Relaxed surfaces of SmBiO3 (R-3)

Miller indices refer to the conventional cell with roughly a = 6.2 Å, c = 15.1 Å. A slab's termination, or an adsorbate's site, needn't be the most stable one. Unless it was free, the lattice is the bulk crystal's, which may come from another functional.

A (0001) slab (6 Bi, 18 O and 6 Sm atoms), relaxed in r2SCAN:
30
Lattice="6.1537 0 0 -3.0768 5.3292 0 0 0 29.6509" pbc="T T F"
Bi 0 0 8.038
O 1.853 0.078 8.997
O 5.159 1.566 8.997
O 2.218 3.685 8.997
Sm 0 3.553 9.766
Sm 3.077 1.776 10.284
O 1.143 2.305 11.414
O -1.652 3.187 11.414
O 0.509 5.166 11.414
Bi 0 0 12.146
Bi 0 3.553 12.943
O 1.606 0.079 13.643
O 5.282 1.351 13.643
O 2.342 3.899 13.643
Sm 3.077 1.776 14.199
Sm 0 0 15.452
O 3.948 0.425 16.008
O 1.471 1.697 16.008
O 3.811 3.207 16.008
Bi 0 3.553 16.708
Bi 3.077 1.776 17.505
O -0.509 1.94 18.237
O 1.652 3.919 18.237
O -1.143 4.8 18.237
Sm 0 0 19.367
Sm 0 3.553 19.885
O 4.071 0.211 20.654
O 1.224 1.698 20.654
O 3.936 3.421 20.654
Bi 3.077 1.776 21.613
